Relaxed structures from a DFT study of interstitial H at the coherent twin boundary on (111) in BN (F-43m)

They can include metastable forms and reference structures, such as a clean host or a free molecule. Learned potentials proposed many of the starting structures, and made any amorphous part.

A guest at one site (B192HN192, charge +1), relaxed in r2SCAN:
385
Lattice="7.6573 -4.4209 0 0 8.8419 0 0 0 33.382" pbc="T T T"
N 3.828 -2.201 1.541
N 6.381 -2.201 1.541
N 0 0.009 1.541
N 2.552 0.009 1.542
N 5.105 0.009 1.542
N 1.276 2.219 1.541
N 3.828 2.219 1.541
N 6.38 2.219 1.541
N -0.001 4.43 1.541
N 2.552 4.43 1.541
N 5.104 4.43 1.541
N 1.275 6.641 1.541
B 5.105 -2.937 2.054
B 1.275 -0.727 2.055
B 3.828 -0.727 2.055
B 6.381 -0.727 2.055
B 0 1.483 2.054
B 2.552 1.483 2.054
B 5.104 1.483 2.054
B 7.656 1.483 2.054
B 1.276 3.694 2.054
B 3.828 3.694 2.054
B 6.38 3.694 2.054
B 2.552 5.905 2.054
N 5.105 -2.935 3.625
N 1.275 -0.726 3.628
N 3.828 -0.725 3.629
N 6.381 -0.726 3.628
N 0.001 1.485 3.626
N 2.552 1.484 3.628
N 5.104 1.484 3.628
N 7.655 1.485 3.626
N 1.276 3.695 3.627
N 3.828 3.695 3.626
N 6.38 3.696 3.626
N 2.551 5.907 3.625
B 6.383 -3.671 4.136
B 2.551 -1.462 4.139
B 5.105 -1.462 4.139
B 1.276 0.748 4.14
B 3.828 0.749 4.14
B 6.38 0.748 4.139
B 0.001 2.959 4.139
B 2.552 2.959 4.137
B 5.104 2.959 4.137
B 7.655 2.959 4.139
B 1.273 5.171 4.136
B 3.828 5.171 4.135
N 6.384 -3.669 5.708
N 2.551 -1.46 5.715
N 5.105 -1.46 5.715
N 1.277 0.749 5.717
N 6.379 0.749 5.716
N 3.828 0.752 5.719
N 0.002 2.96 5.717
N 2.552 2.961 5.714
N 5.104 2.961 5.713
N 7.653 2.96 5.716
N 1.271 5.174 5.707
N 3.828 5.174 5.706
B 7.656 -4.408 6.226
B 3.828 -2.196 6.223
B 6.383 -2.197 6.225
B 2.552 0.012 6.226
B 5.104 0.012 6.227
B 7.656 0.013 6.225
B 1.278 2.222 6.227
B 3.828 2.227 6.223
B 6.378 2.221 6.227
B 2.544 4.442 6.21
B 5.111 4.441 6.21
B 1.272 6.646 6.224
N 7.655 -4.41 7.804
N 3.828 -2.196 7.801
N 6.385 -2.196 7.801
N 2.555 0.012 7.806
N 5.103 0.012 7.806
N 1.283 2.219 7.811
N 3.829 2.24 7.817
N 6.374 2.219 7.809
N 0 4.432 7.803
N 5.115 4.449 7.776
N 2.541 4.452 7.773
N 1.269 6.649 7.799
B 3.83 3.764 8.246
B 5.112 -2.928 8.315
B 1.27 -0.725 8.32
B 3.83 -0.731 8.32
B 6.385 -0.728 8.321
B 0.002 1.482 8.325
B 2.56 1.478 8.31
B 5.099 1.482 8.316
B 7.654 1.483 8.324
B 1.276 3.697 8.315
B 6.379 3.693 8.318
B 2.541 5.922 8.311
N 3.804 3.892 9.815
N 5.114 -2.94 9.906
N 3.832 -0.75 9.912
N 6.391 -0.746 9.909
N 2.566 1.446 9.928
N 5.112 1.445 9.925
N 0.009 1.475 9.91
N 7.65 1.475 9.909
H 3.435 2.964 9.89
N 1.286 3.693 9.904
N 6.371 3.682 9.905
N 2.527 5.937 9.903
N 1.265 8.108 9.909
B 7.655 -4.419 10.437
B 6.39 -2.215 10.436
B 2.54 -0.059 10.449
B 5.126 -0.06 10.446
B 1.27 2.215 10.449
B 6.39 2.21 10.447
B 0 4.421 10.436
B 5.128 4.44 10.436
B 2.512 4.507 10.427
B 1.26 6.643 10.436
B 3.829 6.629 10.436
B 3.865 1.822 10.593
N 6.384 -2.225 11.996
N 2.551 -0.027 12.004
N 5.11 -0.029 12.004
N 1.277 2.2 11.995
N 3.836 2.17 12.01
N 6.384 2.199 11.997
N 0.001 4.41 11.994
N 2.555 4.415 11.983
N 5.101 4.403 11.988
N 1.273 6.622 11.997
N 3.83 6.616 11.995
N 0 8.832 11.995
B 5.109 -1.5 12.531
B 7.654 -1.484 12.526
B 1.272 0.721 12.528
B 6.388 0.721 12.529
B 2.539 2.938 12.518
B 5.123 2.934 12.526
B 1.273 5.149 12.525
B 3.829 5.145 12.522
B 6.384 5.145 12.524
B 2.55 7.343 12.532
B 0.004 7.358 12.528
B 3.831 0.674 12.563
N 5.106 -1.492 14.081
N 1.277 0.723 14.077
N 3.83 0.714 14.088
N 6.383 0.723 14.078
N 0.001 2.934 14.077
N 2.555 2.934 14.068
N 5.106 2.932 14.074
N 1.277 5.144 14.076
N 3.83 5.142 14.075
N 6.381 5.143 14.076
N 0.001 7.356 14.079
N 2.553 7.35 14.081
B 3.83 -0.761 14.616
B 6.382 -0.752 14.609
B 0 1.46 14.607
B 2.55 1.46 14.607
B 5.11 1.459 14.61
B 1.276 3.672 14.605
B 3.83 3.672 14.603
B 6.384 3.671 14.607
B 0.002 5.882 14.608
B 2.553 5.878 14.608
B 5.106 5.878 14.608
B 1.277 8.09 14.609
N 3.83 -0.752 16.162
N 6.382 -0.75 16.159
N 0 1.461 16.158
N 2.553 1.462 16.157
N 5.106 1.461 16.158
N 1.278 3.671 16.156
N 3.829 3.671 16.156
N 6.382 3.671 16.158
N 0.001 5.882 16.158
N 2.553 5.881 16.159
N 5.106 5.88 16.159
N 1.277 8.093 16.159
B 6.382 -2.223 16.687
B 2.553 -0.013 16.687
B 5.106 -0.013 16.688
B 1.277 2.199 16.686
B 3.83 2.199 16.686
B 6.383 2.199 16.687
B 0.001 4.409 16.686
B 2.553 4.408 16.686
B 5.106 4.408 16.686
B 1.277 6.619 16.687
B 3.83 6.617 16.689
B 0.001 8.83 16.687
N 6.382 -2.221 18.239
N 2.553 -0.01 18.239
N 5.106 -0.011 18.24
N 1.277 2.2 18.239
N 3.829 2.2 18.238
N 6.382 2.2 18.239
N 0.001 4.41 18.239
N 2.553 4.41 18.239
N 5.105 4.41 18.239
N 1.277 6.621 18.239
N 3.829 6.62 18.24
N 0.001 8.831 18.239
B 5.106 -1.484 18.767
B 1.277 0.727 18.766
B 3.829 0.727 18.766
B 6.382 0.727 18.766
B 0.001 2.937 18.766
B 2.553 2.937 18.766
B 5.106 2.937 18.766
B 1.277 5.148 18.766
B 3.829 5.147 18.767
B 6.382 5.148 18.766
B 0.001 7.358 18.766
B 2.553 7.358 18.767
N 5.106 -1.482 20.321
N 1.277 0.729 20.321
N 3.829 0.729 20.321
N 6.382 0.729 20.321
N 0.001 2.939 20.321
N 2.553 2.939 20.32
N 5.105 2.939 20.321
N 1.277 5.149 20.321
N 3.829 5.149 20.321
N 6.382 5.149 20.321
N 0.001 7.36 20.321
N 2.553 7.36 20.321
B 3.829 -0.744 20.846
B 6.382 -0.744 20.846
B 0.001 1.466 20.846
B 2.553 1.466 20.846
B 5.106 1.466 20.846
B 1.277 3.676 20.846
B 3.829 3.676 20.846
B 6.382 3.676 20.846
B 0.001 5.887 20.846
B 2.553 5.887 20.846
B 5.105 5.887 20.846
B 1.277 8.098 20.846
N 3.829 -0.743 22.403
N 6.382 -0.743 22.403
N 0 1.468 22.403
N 2.553 1.468 22.403
N 5.105 1.468 22.403
N 1.277 3.678 22.403
N 3.829 3.678 22.403
N 6.382 3.678 22.403
N 0.001 5.889 22.403
N 2.553 5.889 22.403
N 5.105 5.889 22.403
N 1.277 8.099 22.403
B 6.382 -2.216 22.926
B 2.553 -0.005 22.926
B 5.105 -0.005 22.926
B 1.277 2.205 22.926
B 3.829 2.205 22.926
B 6.382 2.205 22.926
B 0 4.416 22.926
B 2.553 4.416 22.926
B 5.105 4.416 22.926
B 1.277 6.626 22.926
B 3.829 6.626 22.926
B 0 8.837 22.926
N 6.381 -2.214 24.484
N 2.553 -0.003 24.484
N 5.105 -0.003 24.484
N 1.277 2.207 24.484
N 3.829 2.207 24.484
N 6.381 2.207 24.484
N 0 4.418 24.484
N 2.553 4.418 24.484
N 5.105 4.418 24.484
N 1.277 6.628 24.484
N 3.829 6.628 24.484
N 0 8.839 24.484
B 5.105 -1.476 25.011
B 1.277 0.734 25.011
B 3.829 0.734 25.011
B 6.381 0.734 25.011
B 0 2.945 25.011
B 2.553 2.945 25.011
B 5.105 2.945 25.011
B 1.277 5.155 25.011
B 3.829 5.155 25.011
B 6.381 5.155 25.011
B 0 7.365 25.011
B 2.553 7.365 25.011
N 6.381 -3.685 26.584
N 2.553 -1.474 26.584
N 5.105 -1.474 26.584
N 1.276 0.736 26.584
N 3.829 0.736 26.584
N 6.381 0.736 26.584
N 0 2.947 26.584
N 2.553 2.947 26.584
N 5.105 2.947 26.584
N 1.276 5.157 26.584
N 3.829 5.157 26.584
N 0 7.367 26.584
B 3.829 -2.211 27.107
B 6.381 -2.211 27.107
B 0 0 27.107
B 2.553 0 27.107
B 5.105 0 27.107
B 1.276 2.21 27.107
B 3.829 2.21 27.107
B 6.381 2.21 27.107
B 0 4.421 27.107
B 2.553 4.421 27.107
B 5.105 4.421 27.107
B 1.276 6.631 27.107
N 3.829 -2.209 28.669
N 6.381 -2.209 28.669
N 0 0.002 28.669
N 2.552 0.002 28.669
N 5.105 0.002 28.669
N 1.276 2.212 28.669
N 3.829 2.212 28.669
N 6.381 2.212 28.669
N 0 4.423 28.669
N 2.552 4.423 28.669
N 5.105 4.423 28.669
N 1.276 6.633 28.669
B 5.105 -2.945 29.188
B 1.276 -0.735 29.188
B 3.829 -0.735 29.188
B 6.381 -0.735 29.188
B 0 1.476 29.188
B 2.552 1.476 29.188
B 5.105 1.476 29.188
B 1.276 3.686 29.188
B 3.829 3.686 29.188
B 6.381 3.686 29.188
B 0 5.897 29.188
B 2.552 5.897 29.188
N 5.105 -2.943 30.753
N 1.276 -0.733 30.753
N 3.829 -0.733 30.753
N 6.381 -0.733 30.753
N 0 1.478 30.753
N 2.552 1.478 30.753
N 5.105 1.478 30.753
N 1.276 3.688 30.753
N 3.829 3.688 30.753
N 6.381 3.688 30.753
N 0 5.899 30.753
N 2.552 5.899 30.753
B 6.381 -3.679 31.27
B 2.552 -1.469 31.27
B 5.105 -1.469 31.27
B 1.276 0.741 31.27
B 3.828 0.741 31.27
B 6.381 0.741 31.27
B 0 2.952 31.27
B 2.552 2.952 31.27
B 5.105 2.952 31.27
B 1.276 5.162 31.27
B 3.828 5.163 31.27
B 0 7.373 31.27
N 6.381 -3.678 32.838
N 2.552 -1.467 32.838
N 5.105 -1.467 32.838
N 1.276 0.743 32.838
N 3.828 0.743 32.838
N 6.381 0.743 32.838
N 0 2.954 32.838
N 2.552 2.954 32.838
N 5.104 2.954 32.838
N 1.276 5.164 32.838
N 3.828 5.164 32.838
N 0 7.375 32.838
B 3.828 -2.203 33.353
B 6.381 -2.203 33.353
B 0 0.007 33.353
B 2.552 0.007 33.353
B 5.105 0.007 33.353
B 1.276 2.218 33.353
B 3.828 2.217 33.353
B 6.38 2.218 33.352
B 0 4.428 33.353
B 2.552 4.428 33.353
B 5.105 4.428 33.353
B 1.276 6.639 33.353

A guest at one site (B192HN192, charge +1), relaxed in r2SCAN:
385
Lattice="7.6573 -4.4209 0 0 8.8419 0 0 0 33.382" pbc="T T T"
N 7.649 -4.414 1.543
N 3.818 -2.202 1.54
N 6.372 -2.203 1.542
N 2.544 0.007 1.543
N 5.096 0.007 1.544
N 7.649 0.007 1.544
N 1.268 2.218 1.543
N 3.82 2.217 1.544
N 6.372 2.216 1.544
N 2.544 4.428 1.544
N 5.096 4.428 1.542
N 1.267 6.638 1.543
B 5.093 -2.938 2.05
B 7.649 -2.939 2.053
B 1.267 -0.73 2.053
B 3.819 -0.729 2.053
B 6.373 -0.729 2.055
B 2.544 1.481 2.055
B 5.096 1.48 2.056
B 7.648 1.48 2.055
B 1.268 3.692 2.056
B 3.82 3.691 2.056
B 6.371 3.69 2.053
B 2.543 5.902 2.054
N 5.088 -2.935 3.619
N 7.646 -2.938 3.627
N 1.266 -0.729 3.63
N 3.817 -0.728 3.629
N 6.371 -0.728 3.631
N 2.542 1.481 3.631
N 5.094 1.48 3.633
N 7.647 1.482 3.632
N 1.267 3.693 3.633
N 3.819 3.691 3.631
N 6.369 3.692 3.627
N 2.541 5.903 3.63
B 6.358 -3.668 4.122
B 2.543 -1.467 4.137
B 5.093 -1.463 4.138
B 7.648 -1.464 4.142
B 1.267 0.746 4.136
B 3.817 0.744 4.142
B 6.371 0.745 4.145
B 2.543 2.955 4.144
B 5.094 2.953 4.143
B 7.646 2.955 4.137
B 1.266 5.167 4.144
B 3.816 5.165 4.139
N 6.343 -3.659 5.68
N 2.546 -1.469 5.72
N 5.092 -1.461 5.715
N 7.648 -1.463 5.719
N 1.259 0.743 5.72
N 3.814 0.741 5.724
N 6.373 0.746 5.721
N 2.543 2.953 5.721
N 5.094 2.952 5.721
N 7.645 2.963 5.722
N 1.268 5.171 5.724
N 3.816 5.164 5.717
B 7.592 -4.383 6.158
B 3.827 -2.208 6.232
B 6.364 -2.187 6.222
B 2.546 -0.007 6.22
B 5.098 0.009 6.233
B 7.651 0.011 6.238
B 1.268 2.221 6.233
B 3.818 2.215 6.237
B 6.373 2.216 6.235
B 2.545 4.425 6.233
B 5.085 4.426 6.225
B 1.276 6.644 6.226
N 7.492 -4.295 7.715
N 3.841 -2.218 7.811
N 6.359 -2.17 7.802
H 0.817 -0.052 7.791
N 2.575 -0.024 7.825
N 5.112 0.012 7.808
N 1.27 2.209 7.807
N 3.825 2.204 7.81
N 6.391 2.217 7.808
N 0.005 4.43 7.81
N 2.557 4.409 7.808
N 5.095 4.42 7.803
N 1.302 6.614 7.823
B 5.109 -2.947 8.336
B 7.609 -2.871 8.325
B 6.383 -0.717 8.336
B 5.108 1.477 8.34
B 1.28 3.685 8.339
B 3.83 3.674 8.336
B 6.353 3.676 8.332
B 2.595 5.845 8.348
B 3.891 -0.751 8.35
B 2.556 1.478 8.355
B 0.002 5.889 8.352
B 1.61 7.877 8.499
N 5.119 -2.954 9.909
N 3.859 -0.744 9.918
N 6.397 -0.739 9.911
N 0.009 1.468 9.895
N 2.565 1.465 9.916
N 5.12 1.47 9.911
N 1.29 3.676 9.911
N 3.844 3.674 9.91
N 6.401 3.679 9.898
N 0.016 5.887 9.917
N 2.575 5.872 9.919
N 1.333 8.068 9.925
B 6.391 -2.214 10.442
B 0.004 -0.001 10.423
B 5.131 -0.003 10.448
B 1.288 2.205 10.441
B 3.848 2.206 10.445
B 6.395 2.203 10.443
B 0.014 4.409 10.445
B 2.571 4.401 10.448
B 5.118 4.416 10.44
B 3.852 -2.224 10.451
B 2.597 0.003 10.467
B 1.295 6.588 10.471
N 3.846 -2.219 11.997
N 6.396 -2.218 11.992
N 0.021 -0.01 11.977
N 2.574 -0.007 12
N 5.123 -0.006 11.998
N 1.289 2.202 11.991
N 3.845 2.203 11.996
N 6.397 2.205 11.993
N 0.016 4.412 11.996
N 2.569 4.409 11.997
N 5.122 4.413 11.991
N 1.294 6.616 12.003
B 6.396 -3.691 12.518
B 2.572 -1.484 12.529
B 5.122 -1.481 12.526
B 1.292 0.731 12.521
B 3.85 0.732 12.53
B 6.398 0.73 12.526
B 0.014 2.939 12.524
B 2.568 2.938 12.525
B 5.121 2.94 12.524
B 1.292 5.143 12.531
B 3.845 5.148 12.525
B 0.014 7.359 12.521
N 6.397 -3.692 14.07
N 2.568 -1.481 14.077
N 5.12 -1.481 14.076
N 1.29 0.729 14.072
N 3.844 0.73 14.078
N 6.396 0.731 14.076
N 0.014 2.94 14.075
N 2.566 2.939 14.076
N 5.119 2.941 14.075
N 1.291 5.149 14.078
N 3.844 5.15 14.075
N 0.015 7.362 14.072
B 5.12 -2.955 14.602
B 1.29 -0.743 14.603
B 3.844 -0.744 14.605
B 6.396 -0.743 14.604
B 0.014 1.467 14.602
B 2.566 1.467 14.604
B 5.12 1.468 14.605
B 1.29 3.676 14.605
B 3.843 3.677 14.604
B 6.395 3.678 14.602
B 0.014 5.888 14.604
B 2.567 5.887 14.605
N 5.118 -2.954 16.155
N 1.288 -0.743 16.155
N 3.841 -0.743 16.157
N 6.394 -0.743 16.156
N 0.012 1.467 16.155
N 2.564 1.467 16.156
N 5.118 1.468 16.157
N 1.288 3.678 16.157
N 3.841 3.678 16.156
N 6.394 3.679 16.155
N 0.013 5.889 16.156
N 2.565 5.888 16.157
B 3.841 -2.216 16.683
B 6.393 -2.216 16.683
B 0.012 -0.006 16.682
B 2.564 -0.006 16.683
B 5.117 -0.005 16.683
B 1.288 2.204 16.683
B 3.84 2.205 16.683
B 6.393 2.205 16.683
B 0.012 4.415 16.683
B 2.564 4.415 16.683
B 5.117 4.415 16.683
B 1.288 6.626 16.683
N 3.839 -2.215 18.237
N 6.391 -2.215 18.237
N 0.01 -0.005 18.237
N 2.562 -0.005 18.237
N 5.115 -0.004 18.238
N 1.286 2.206 18.237
N 3.839 2.206 18.237
N 6.391 2.206 18.237
N 0.01 4.417 18.238
N 2.563 4.416 18.238
N 5.115 4.416 18.237
N 1.286 6.627 18.237
B 6.391 -3.688 18.762
B 2.562 -1.478 18.763
B 5.115 -1.478 18.763
B 1.286 0.733 18.763
B 3.838 0.733 18.763
B 6.391 0.733 18.763
B 0.01 2.943 18.763
B 2.562 2.943 18.763
B 5.114 2.943 18.763
B 1.286 5.154 18.763
B 3.838 5.153 18.763
B 0.01 7.364 18.763
N 6.389 -3.687 20.319
N 2.56 -1.477 20.319
N 5.113 -1.477 20.319
N 1.284 0.734 20.319
N 3.836 0.734 20.319
N 6.389 0.734 20.319
N 0.008 2.944 20.319
N 2.56 2.944 20.319
N 5.113 2.944 20.319
N 1.284 5.155 20.319
N 3.837 5.155 20.319
N 0.008 7.365 20.319
B 5.112 -2.95 20.843
B 1.283 -0.74 20.843
B 3.836 -0.74 20.843
B 6.388 -0.74 20.843
B 0.007 1.471 20.843
B 2.56 1.471 20.843
B 5.112 1.471 20.843
B 1.283 3.681 20.843
B 3.836 3.681 20.843
B 6.388 3.681 20.843
B 0.007 5.892 20.843
B 2.56 5.892 20.843
N 5.11 -2.949 22.402
N 1.282 -0.738 22.402
N 3.834 -0.738 22.402
N 6.387 -0.738 22.402
N 0.005 1.472 22.402
N 2.558 1.472 22.402
N 5.11 1.472 22.402
N 1.282 3.682 22.402
N 3.834 3.682 22.402
N 6.387 3.682 22.402
N 0.005 5.893 22.402
N 2.558 5.893 22.402
B 3.834 -2.212 22.923
B 6.386 -2.212 22.923
B 0.005 -0.001 22.923
B 2.557 -0.001 22.923
B 5.11 -0.001 22.923
B 1.281 2.209 22.923
B 3.834 2.209 22.923
B 6.386 2.209 22.923
B 0.005 4.42 22.923
B 2.557 4.42 22.923
B 5.11 4.42 22.923
B 1.281 6.63 22.923
N 3.832 -2.211 24.484
N 6.384 -2.211 24.484
N 0.003 0 24.484
N 2.556 0 24.484
N 5.108 0 24.484
N 1.279 2.21 24.484
N 3.832 2.21 24.484
N 6.384 2.21 24.484
N 0.003 4.421 24.484
N 2.556 4.421 24.484
N 5.108 4.421 24.484
N 1.279 6.631 24.484
B 6.384 -3.684 25.008
B 2.555 -1.474 25.008
B 5.107 -1.474 25.008
B 1.279 0.737 25.008
B 3.831 0.737 25.008
B 6.384 0.737 25.008
B 0.003 2.947 25.008
B 2.555 2.947 25.008
B 5.107 2.947 25.008
B 1.279 5.158 25.008
B 3.831 5.158 25.008
B 0.003 7.368 25.008
N 6.382 -3.683 26.584
N 2.553 -1.472 26.584
N 5.105 -1.472 26.584
N 1.277 0.738 26.584
N 3.829 0.738 26.584
N 6.382 0.738 26.584
N 0.001 2.949 26.584
N 2.553 2.949 26.584
N 5.105 2.949 26.584
N 1.277 5.159 26.584
N 3.829 5.159 26.584
N 0.001 7.37 26.584
B 3.829 -2.209 27.105
B 6.381 -2.209 27.105
B 0 0.002 27.105
B 2.553 0.002 27.105
B 5.105 0.002 27.105
B 1.276 2.212 27.105
B 3.829 2.212 27.105
B 6.381 2.212 27.105
B 0 4.423 27.105
B 2.553 4.423 27.105
B 5.105 4.423 27.105
B 1.276 6.633 27.105
N 7.656 -4.418 28.67
N 3.827 -2.208 28.67
N 6.379 -2.208 28.67
N 2.551 0.003 28.67
N 5.103 0.003 28.67
N 7.656 0.003 28.67
N 1.275 2.213 28.67
N 3.827 2.213 28.67
N 6.379 2.213 28.67
N 2.551 4.424 28.67
N 5.103 4.424 28.67
N 1.274 6.634 28.67
B 5.103 -2.944 29.186
B 7.655 -2.944 29.186
B 1.274 -0.734 29.186
B 3.826 -0.734 29.186
B 6.379 -0.734 29.186
B 2.55 1.477 29.186
B 5.103 1.477 29.186
B 7.655 1.477 29.186
B 1.274 3.687 29.186
B 3.826 3.687 29.186
B 6.379 3.687 29.186
B 2.55 5.898 29.186
N 5.101 -2.943 30.754
N 7.653 -2.943 30.754
N 1.272 -0.733 30.754
N 3.825 -0.733 30.754
N 6.377 -0.733 30.754
N 2.548 1.478 30.754
N 5.101 1.478 30.754
N 7.653 1.478 30.754
N 1.272 3.688 30.754
N 3.825 3.688 30.754
N 6.377 3.688 30.754
N 2.548 5.899 30.754
B 6.376 -3.68 31.269
B 2.548 -1.469 31.269
B 5.1 -1.469 31.269
B 7.653 -1.469 31.269
B 1.272 0.741 31.269
B 3.824 0.741 31.269
B 6.377 0.741 31.269
B 2.548 2.952 31.269
B 5.1 2.952 31.269
B 7.653 2.952 31.269
B 1.272 5.162 31.269
B 3.824 5.162 31.269
N 6.375 -3.679 32.839
N 2.545 -1.468 32.839
N 5.098 -1.468 32.839
N 7.651 -1.468 32.839
N 1.27 0.743 32.839
N 3.822 0.742 32.84
N 6.375 0.742 32.84
N 2.546 2.953 32.84
N 5.099 2.953 32.839
N 7.651 2.953 32.839
N 1.27 5.163 32.84
N 3.822 5.163 32.839
B 7.65 -4.415 33.352
B 3.821 -2.204 33.351
B 6.374 -2.204 33.352
B 2.545 0.006 33.352
B 5.098 0.006 33.352
B 7.651 0.006 33.353
B 1.27 2.217 33.352
B 3.822 2.216 33.353
B 6.374 2.216 33.353
B 2.546 4.427 33.353
B 5.098 4.427 33.352
B 1.269 6.637 33.352
